Relaxed structures from a DFT study of an interstitial O2 molecule in amorphous Ga-Zn oxide (Ga:Zn = 5:1)

They can include metastable forms and reference structures, such as a clean host or a free molecule. Learned potentials proposed many of the starting structures, and made any amorphous part.

A periodic cell (Ga60O104Zn12, charge -2), relaxed in HSE06:
176
Lattice="12.8299 0 0 0 12.8299 0 0 0 12.8299" pbc="T T T"
Ga 5.447 3.629 0.05
O 10.051 12.28 0.009
O 9.537 8.521 0.08
O 10.054 4.671 0.21
O 12.124 6.573 0.331
O 0.064 4.007 0.419
Ga 5.542 6.932 0.373
O 3.125 3.289 0.505
Ga 11.208 8.162 0.593
O 3.847 0.676 0.697
O 4.783 5.258 0.693
O 0.057 11.62 0.661
Ga 0.235 2.212 0.779
O 4.209 8.034 0.914
O 11.405 1.48 0.968
Ga 8.475 4.078 0.954
Ga 2.995 5.066 1.108
Ga 3.813 11.783 1.084
Ga 7.144 1.31 1.178
O 5.561 11.122 1.175
Ga 8.822 11.397 1.233
Ga 11.604 5.021 1.335
O 8.793 2.278 1.356
O 5.891 2.591 1.49
Ga 8.399 8.302 1.467
O 2.81 10.311 1.494
Ga 11.512 12.505 1.48
O 6.873 7.248 1.565
Ga 3.179 1.914 1.76
Zn 0.854 9.971 1.757
O 1.518 7.962 1.855
O 1.37 1.597 2.132
O 7.593 12.604 2.058
O 7.988 9.962 2.193
O 11.294 8.691 2.376
O 10.311 11.418 2.416
O 7.934 4.554 2.594
O 9.113 6.979 2.587
Zn 3.536 8.726 2.582
Zn 10.231 2.181 2.688
O 11.169 3.837 2.791
O 2.23 5.214 2.766
Ga 6.577 11.077 2.837
O 12.127 6.105 2.968
Ga 7.336 6.229 3.125
Ga 1.078 6.677 3.088
O 12.026 0.434 3.282
O 3.721 2.526 3.369
Zn 6.454 3.551 3.441
Ga 10.633 7.371 3.504
O 12.816 10.437 3.464
O 4.42 12.446 3.482
O 5.684 5.313 3.617
O 5.377 9.871 3.723
Ga 10.966 10.207 3.652
Ga 0.867 0.965 3.846
Zn 2.35 3.812 4.142
O 9.484 1.114 4.195
O 6.369 1.769 4.154
O 2.767 9.821 4.201
Ga 4.61 1.233 4.327
Ga 11.528 4.738 4.383
O 4.166 7.472 4.361
O 7.225 7.399 4.6
O 10.05 8.866 4.596
Ga 4.161 11.024 4.593
O 7.171 11.791 4.559
Ga 7.767 0.735 4.695
O 1.115 2.503 4.741
Ga 1.185 10.736 4.738
Ga 11 0.299 4.829
O 1.326 7.255 4.78
O 1.773 12.463 4.779
Ga 4.659 5.791 5.008
O 10.524 6.199 4.976
Ga 5.732 8.536 5.02
O 10.904 11.365 5.333
O 0.323 4.791 5.405
O 7.243 4.276 5.515
Ga 2.726 8.349 5.482
Ga 8.535 8.402 5.548
O 3.547 4.432 5.61
O 10.927 3.477 5.688
O 12.219 0.993 5.972
O 3.877 1.473 6.038
O 8.133 3.252 6.018
O 7.086 9.437 6
Ga 12.703 2.935 6.06
O 1.292 9.732 6.249
O 4.412 8.913 6.383
Ga 7.252 11.365 6.405
O 4.181 11.496 6.361
Ga 1.063 6.117 6.473
O 7.532 0.464 6.559
Zn 2.709 12.799 6.587
Ga 10.806 6.717 6.708
Ga 4.119 3.118 6.772
O 5.351 6.169 6.786
O 2.585 7.138 6.918
Ga 9.677 3.955 7.086
O 12.512 7.334 7.062
O 9.38 7.791 7.075
O 8.834 10.7 7.194
Ga 10.547 11.257 7.166
Ga 6.676 4.958 7.294
O 5.893 3.189 7.394
Ga 7.485 2.022 7.549
Ga 0.199 9.021 7.495
O 0.382 2.495 7.747
O 8.392 5.344 7.689
O 10.883 5.26 7.827
Ga 4.653 10.224 7.795
Ga 12.629 0.685 7.862
Ga 4.175 7.196 7.874
O 1.285 12.342 7.873
O 11.502 9.907 8.035
O 9.208 2.479 8.137
O 1.013 5.187 8.148
O 6.401 10.831 8.067
O 10.954 12.748 8.113
Ga 7.837 9.657 8.443
O 3.645 3.406 8.55
Ga 8.982 6.714 8.852
O 4.636 8.646 8.9
O 7.498 7.913 8.999
O 1.275 9.206 8.969
Ga 2.494 4.777 9.117
Ga 1.728 10.968 9.056
O 3.559 11.22 9.078
Zn 12.186 6.089 9.227
O 6.561 1.704 9.272
Zn 10.06 1.238 9.392
Ga 5.36 3.171 9.441
O 6.282 4.761 9.394
O 3.448 6.305 9.385
Zn 0.016 3.128 9.508
O 10.64 7.468 9.461
Ga 10.665 9.263 9.618
O 12.569 1.181 9.805
O 8.99 9.988 9.837
Zn 2.149 7.68 10.007
Zn 5.948 8.151 10.245
O 8.824 12.744 10.177
O 8.957 5.496 10.43
O 2.954 0.888 10.467
Ga 7.167 0.588 10.595
O 1.795 3.835 10.62
O 11.927 4.487 10.558
Ga 4.018 12.188 10.607
O 0.607 6.647 10.671
O 1.003 11.517 10.708
Ga 1.101 0.525 10.782
Ga 7.19 5.308 10.893
O 5.832 12.168 10.918
O 9.985 2.488 10.97
O 11.137 10.489 10.953
O 4.705 3.038 11.24
Ga 10.185 4.278 11.176
Ga 9.387 11.296 11.196
O 6.239 6.73 11.52
Ga 2.889 2.521 11.567
Ga 0.615 5.042 11.683
O 2.304 8.57 11.713
O 5.453 9.326 11.714
Ga 12.672 10.704 11.917
O 3.59 11.206 12.079
O 7.504 1.203 12.243
O 1.256 1.65 12.196
Ga 6.202 10.881 12.269
O 7.196 4.216 12.405
O 8.007 10.883 12.398
Zn 9.629 1.393 12.484
Ga 3.71 9.364 12.509
O 1.973 5.89 12.713
Ga 1.139 7.564 12.795
O 12.732 9.067 12.77
